Relaxed surfaces of TiVSb4 (P2/m)

Miller indices refer to the conventional cell with roughly a = 6.2 Å, b = 3.3 Å, c = 7.0 Å, beta = 90.2°. A slab's termination, or an adsorbate's site, needn't be the most stable one. Unless it was free, the lattice is the bulk crystal's, which may come from another functional.

A (100) slab (16 Sb, 4 Ti and 4 V atoms, net moment 7.2 μB), relaxed in r2SCAN:
24
Lattice="6.4933 0 0 0 7.1825 0 0 0 27.3287" pbc="T T F"
Sb 0 3.488 8.061
Sb 3.247 4.813 8.612
Sb 1.514 1.074 9.401
Sb 4.98 1.074 9.401
Ti 0 5.862 9.397
V 1.605 3.652 10.441
V 4.889 3.652 10.441
Sb 1.573 6.176 11.664
Sb 4.92 6.176 11.664
Sb 0 2.679 12.538
Sb 3.247 2.665 12.515
Ti 3.247 7.166 13.566
Ti 0 0.044 13.763
Sb 0 4.545 14.814
Sb 3.247 4.532 14.791
Sb 1.674 1.035 15.665
Sb 4.82 1.035 15.665
V 1.642 3.559 16.888
V 4.851 3.559 16.888
Ti 3.247 1.349 17.932
Sb 1.733 6.136 17.927
Sb 4.76 6.136 17.927
Sb 0 2.398 18.717
Sb 3.247 3.723 19.267

A (100) slab with H added as an adsorbate (1 H, 16 Sb, 4 Ti and 4 V atoms, net moment 7.5 μB), relaxed in r2SCAN with the first 13 atoms held:
25
Lattice="6.4933 0 0 0 7.1825 0 0 0 27.3287" pbc="T T F"
Sb 0 3.488 6.811
Sb 3.247 4.813 7.362
Ti 0 5.862 8.147
Sb 1.514 1.074 8.151
Sb 4.98 1.074 8.151
V 1.605 3.652 9.191
V 4.889 3.652 9.191
Sb 1.573 6.176 10.414
Sb 4.92 6.176 10.414
Sb 0 2.679 11.288
Sb 3.247 2.665 11.265
Ti 3.247 7.166 12.316
Ti 0 0.044 12.513
Sb 0 4.547 13.551
Sb 3.247 4.551 13.612
Sb 1.669 1.105 14.368
Sb 4.824 1.105 14.368
V 1.589 3.59 15.677
V 4.905 3.59 15.677
H 0 4 16.445
Ti 3.247 1.383 16.633
Sb 1.684 6.234 16.638
Sb 4.81 6.234 16.638
Sb 0 2.07 17.46
Sb 3.247 3.763 17.977

A (100) slab with H added as an adsorbate (1 H, 16 Sb, 4 Ti and 4 V atoms, net moment 4.7 μB), relaxed in r2SCAN with the first 13 atoms held:
25
Lattice="6.4933 0 0 0 7.1825 0 0 0 27.3287" pbc="T T F"
Sb 0 3.488 6.811
Sb 3.247 4.813 7.362
Ti 0 5.862 8.147
Sb 1.514 1.074 8.151
Sb 4.98 1.074 8.151
V 1.605 3.652 9.191
V 4.889 3.652 9.191
Sb 1.573 6.176 10.414
Sb 4.92 6.176 10.414
Sb 0 2.679 11.288
Sb 3.247 2.665 11.265
Ti 3.247 7.166 12.316
Ti 0 0.044 12.513
Sb 3.144 4.563 13.528
Sb 0.093 4.53 13.577
Sb 4.824 1.181 14.294
Sb 1.678 1.003 14.515
V 4.79 3.654 15.518
V 1.742 3.505 15.916
Sb 5.063 6.211 16.509
Ti 3.556 1.452 16.737
Sb 1.548 6.269 16.743
H 1.932 2.23 17.082
Sb 6.01 2.495 17.708
Sb 3.639 4.054 18.114

A (100) slab (16 Sb, 4 Ti and 4 V atoms, net moment 9 μB), relaxed in r2SCAN with the first 13 atoms held:
24
Lattice="6.4933 0 0 0 7.1825 0 0 0 27.3287" pbc="T T F"
Sb 0 3.488 6.811
Sb 3.247 4.813 7.362
Ti 0 5.862 8.147
Sb 1.514 1.074 8.151
Sb 4.98 1.074 8.151
V 1.605 3.652 9.191
V 4.889 3.652 9.191
Sb 1.573 6.176 10.414
Sb 4.92 6.176 10.414
Sb 0 2.679 11.288
Sb 3.247 2.665 11.265
Ti 3.247 7.166 12.316
Ti 0 0.044 12.513
Sb 3.185 4.553 13.537
Sb 0.037 4.558 13.551
Sb 4.828 1.088 14.35
Sb 1.66 1.008 14.525
V 4.85 3.633 15.507
V 1.611 3.563 15.8
Sb 5.03 6.155 16.567
Ti 3.498 1.266 16.713
Sb 1.616 6.245 16.77
Sb 6.144 2.382 17.498
Sb 3.448 3.71 17.98

A (100) slab with N added as an adsorbate (1 N, 16 Sb, 4 Ti and 4 V atoms, net moment 8 μB), relaxed in r2SCAN with the first 13 atoms held:
25
Lattice="6.4933 0 0 0 7.1825 0 0 0 27.3287" pbc="T T F"
Sb 0 3.488 6.811
Sb 3.247 4.813 7.362
Ti 0 5.862 8.147
Sb 1.514 1.074 8.151
Sb 4.98 1.074 8.151
V 1.605 3.652 9.191
V 4.889 3.652 9.191
Sb 1.573 6.176 10.414
Sb 4.92 6.176 10.414
Sb 0 2.679 11.288
Sb 3.247 2.665 11.265
Ti 3.247 7.166 12.316
Ti 0 0.044 12.513
Sb 0.025 4.58 13.531
Sb 3.242 4.553 13.565
Sb 1.641 1.034 14.397
Sb 4.863 1.04 14.458
V 1.538 3.537 15.689
V 4.964 3.593 15.711
Ti 3.181 1.193 16.633
N 6.481 3.172 16.609
Sb 1.619 6.12 16.635
Sb 5.019 6.259 16.698
Sb 3.352 3.654 18.015
Sb 0.962 2.12 18.158

A (100) slab (8 Sb, 2 Ti and 2 V atoms, net moment 5.2 μB), relaxed in r2SCAN with the first 6 atoms held:
12
Lattice="3.2467 0 0 0 7.1825 0 0 0 28.359" pbc="T T F"
Sb 0 2.638 11.504
Ti 0 0 12.584
Sb 0 4.544 13.664
Sb 1.623 1.009 14.695
V 1.623 3.598 15.741
Sb 1.623 6.187 16.788
Sb 0 3.76 7.368
V 1.623 3.772 9.531
Sb 1.623 6.246 10.537
Sb 0 2.731 17.735
Ti 0 0.212 18.824
Sb 1.623 6.916 21.019

A (101) slab (12 Sb, 3 Ti and 3 V atoms, net moment 9.1 μB), relaxed in r2SCAN:
18
Lattice="3.2467 0 0 0 9.5739 0 0 0 28.5444" pbc="T T F"
Sb 0 8.249 8.015
Sb 1.623 3.24 8.629
Ti 0 5.377 9.41
V 1.623 0.51 9.453
Sb 1.623 7.438 10.595
Sb 0 1.244 11.642
Sb 0 4.155 12.037
Sb 1.623 7.412 13.568
Ti 0 0 14.272
V 1.623 4.787 14.272
Sb 1.623 2.162 14.976
Sb 0 5.419 16.507
Sb 0 8.33 16.902
Sb 1.623 2.136 17.949
Ti 0 4.197 19.134
V 1.623 9.064 19.092
Sb 1.623 6.334 19.915
Sb 0 1.325 20.529

A (10-1) slab (12 Sb, 3 Ti and 3 V atoms, net moment 8.8 μB), relaxed in r2SCAN:
18
Lattice="3.2467 0 0 0 9.553 0 0 0 28.6966" pbc="T T F"
Sb 1.623 7.39 8.034
Sb 0 2.676 8.739
Ti 0 5.479 9.438
V 1.623 0.582 9.548
Sb 0 8.144 10.686
Sb 1.623 4.826 11.742
Sb 1.623 1.905 12.061
Sb 0 8.105 13.622
Ti 0 1.227 14.348
V 1.623 6.003 14.348
Sb 0 3.902 15.075
Sb 1.623 0.549 16.635
Sb 1.623 7.18 16.955
Sb 0 3.862 18.01
V 1.623 1.871 19.149
Ti 0 6.528 19.259
Sb 0 9.33 19.958
Sb 1.623 4.617 20.663

A (20-1) slab (32 Sb, 8 Ti and 8 V atoms, net moment 21.8 μB), relaxed in r2SCAN with the first 14 atoms held:
48
Lattice="6.4933 0 0 0 15.6788 0 0 0 26.4178" pbc="T T F"
V 1.623 11.127 11.763
V 4.87 11.127 11.763
Sb 1.623 0.074 12.655
Sb 4.87 0.074 12.655
Sb 0 3.724 13.135
Sb 3.247 3.724 13.135
Ti 0 6.574 13.209
Ti 3.247 6.574 13.209
Sb 0 9.424 13.283
Sb 3.247 9.424 13.283
Sb 1.623 13.075 13.763
Sb 4.87 13.075 13.763
V 1.623 2.022 14.655
V 4.87 2.022 14.655
Sb 3.247 5.192 6.709
Sb 0 5.91 7.264
Sb 1.61 1.205 8.193
Sb 4.883 1.205 8.193
Ti 3.247 6.959 8.733
V 1.628 4.388 8.831
V 4.865 4.388 8.831
Sb 1.76 9.12 9.689
Sb 4.733 9.12 9.689
Ti 0 15.651 10.215
Ti 3.247 15.651 10.202
Sb 0 2.813 10.428
Sb 3.247 2.799 10.432
Sb 0 12.868 10.411
Sb 3.247 12.862 10.397
Sb 1.6 6.39 10.9
Sb 4.893 6.39 10.9
Sb 1.647 6.759 15.518
Sb 4.847 6.759 15.518
Sb 0 0.287 16.021
Sb 3.247 0.281 16.006
Sb 0 10.35 15.986
Sb 3.247 10.336 15.99
Ti 0 13.176 16.216
Ti 3.247 13.176 16.203
Sb 1.486 4.029 16.728
Sb 5.007 4.029 16.728
V 1.618 8.76 17.587
V 4.875 8.76 17.587
Ti 0 6.19 17.685
Sb 1.636 11.943 18.224
Sb 4.857 11.943 18.224
Sb 3.247 7.238 19.154
Sb 0 7.957 19.709
